Relaxed structures: Fm-3m ErSb(100) on I4/mmm In(001)

5 cells of ErSb(100) on 9 of In(001), with [031] along [100]; the film is strained by +2.5% and +2.5% in the plane and −0.4% along its normal. The learned potential PET-MAD placed the film on the substrate, for up to three pairs of terminations. DFT then relaxed up to 6 Å on each side of the interface, with the rest of the substrate held and the rest of the film rigid, and the same atoms of each slab alone.

The interface (20 Er, 45 In and 20 Sb atoms), relaxed in r2SCAN+rVV10:
85
Lattice="9.921 0 0 0 9.921 0 0 0 35.84" pbc="T T F"
In 0.001 3.306 7.121
In 3.308 3.306 7.121
In 6.615 3.306 7.121
In 0.001 6.613 7.121
In 3.308 6.613 7.121
In 6.615 6.613 7.121
In 0.001 9.92 7.121
In 3.308 9.92 7.121
In 6.615 9.92 7.121
In 1.654 1.648 9.479
In 4.962 1.648 9.479
In 8.268 1.648 9.479
In 1.654 4.955 9.479
In 4.962 4.955 9.479
In 8.268 4.955 9.479
In 1.654 8.262 9.479
In 4.962 8.262 9.479
In 8.268 8.262 9.479
In 0 0 11.835
In 3.307 0 11.835
In 6.614 0 11.835
In 0 3.307 11.835
In 3.307 3.307 11.835
In 6.614 3.307 11.835
In 0 6.614 11.835
In 3.307 6.614 11.835
In 6.614 6.614 11.835
In 1.717 4.993 14.165
In 8.246 5.037 14.239
In 8.284 8.158 14.223
In 4.862 8.254 14.187
In 1.604 1.622 14.261
In 8.261 1.649 14.255
In 4.969 1.707 14.257
In 4.896 4.979 14.286
In 1.7 8.255 14.285
In 6.634 3.364 16.435
In 9.866 9.842 16.432
In 3.378 0.069 16.605
In 9.876 3.503 16.637
In 0.145 6.609 16.633
In 6.451 6.624 16.597
In 6.641 9.726 16.61
In 3.162 3.262 16.652
In 3.3 6.591 16.807
Sb 4.335 4.534 19.44
Sb 8.275 6.522 19.403
Sb 2.315 8.517 19.438
Sb 6.292 0.613 19.462
Sb 0.344 2.505 19.454
Er 7.306 3.567 19.546
Er 1.355 5.505 19.488
Er 5.286 7.542 19.509
Er 9.258 9.471 19.541
Er 3.319 1.564 19.555
Er 6.3 0.561 22.512
Sb 3.319 1.561 22.545
Er 0.339 2.563 22.507
Sb 7.283 3.547 22.54
Er 4.304 4.54 22.492
Sb 1.331 5.532 22.515
Er 8.282 6.522 22.486
Sb 5.307 7.511 22.524
Er 2.333 8.501 22.491
Sb 9.277 9.498 22.538
Sb 6.295 0.569 25.515
Sb 0.343 2.553 25.515
Sb 4.311 4.538 25.515
Sb 8.279 6.522 25.515
Sb 2.327 8.506 25.515
Er 3.32 1.56 25.589
Er 7.288 3.545 25.589
Er 1.336 5.529 25.589
Er 5.304 7.513 25.589
Er 9.273 9.497 25.589
Er 6.292 0.569 28.497
Er 0.339 2.553 28.497
Er 4.307 4.537 28.497
Er 8.276 6.522 28.497
Er 2.323 8.506 28.497
Sb 3.318 1.561 28.733
Sb 7.287 3.545 28.733
Sb 1.334 5.529 28.733
Sb 5.303 7.514 28.733
Sb 9.271 9.498 28.733

The strained slab of Fm-3m ErSb(100) alone (20 Er and 20 Sb atoms), relaxed in r2SCAN+rVV10:
40
Lattice="9.921 0 0 0 9.921 0 0 0 23.04" pbc="T T F"
Sb 6.3 0.564 6.863
Sb 0.347 2.548 6.863
Sb 4.315 4.533 6.863
Sb 8.284 6.517 6.863
Sb 2.331 8.501 6.863
Er 3.323 1.556 7.105
Er 7.291 3.541 7.105
Er 1.338 5.524 7.105
Er 5.306 7.51 7.105
Er 9.275 9.493 7.105
Er 6.299 0.562 9.968
Er 0.346 2.546 9.968
Er 4.314 4.531 9.968
Er 8.283 6.515 9.968
Er 2.33 8.499 9.968
Sb 3.322 1.554 10.06
Sb 7.29 3.539 10.06
Sb 1.338 5.523 10.06
Sb 5.306 7.507 10.06
Sb 9.275 9.491 10.06
Sb 6.296 0.56 13.025
Sb 0.343 2.544 13.025
Sb 4.312 4.529 13.025
Sb 8.28 6.513 13.025
Sb 2.328 8.497 13.025
Er 3.321 1.551 13.099
Er 7.289 3.536 13.099
Er 1.336 5.52 13.099
Er 5.305 7.504 13.099
Er 9.273 9.488 13.099
Er 6.292 0.56 16.007
Er 0.34 2.544 16.007
Er 4.308 4.528 16.007
Er 8.277 6.513 16.007
Er 2.324 8.497 16.007
Sb 3.319 1.552 16.243
Sb 7.287 3.536 16.243
Sb 1.335 5.52 16.243
Sb 5.303 7.505 16.243
Sb 9.272 9.489 16.243
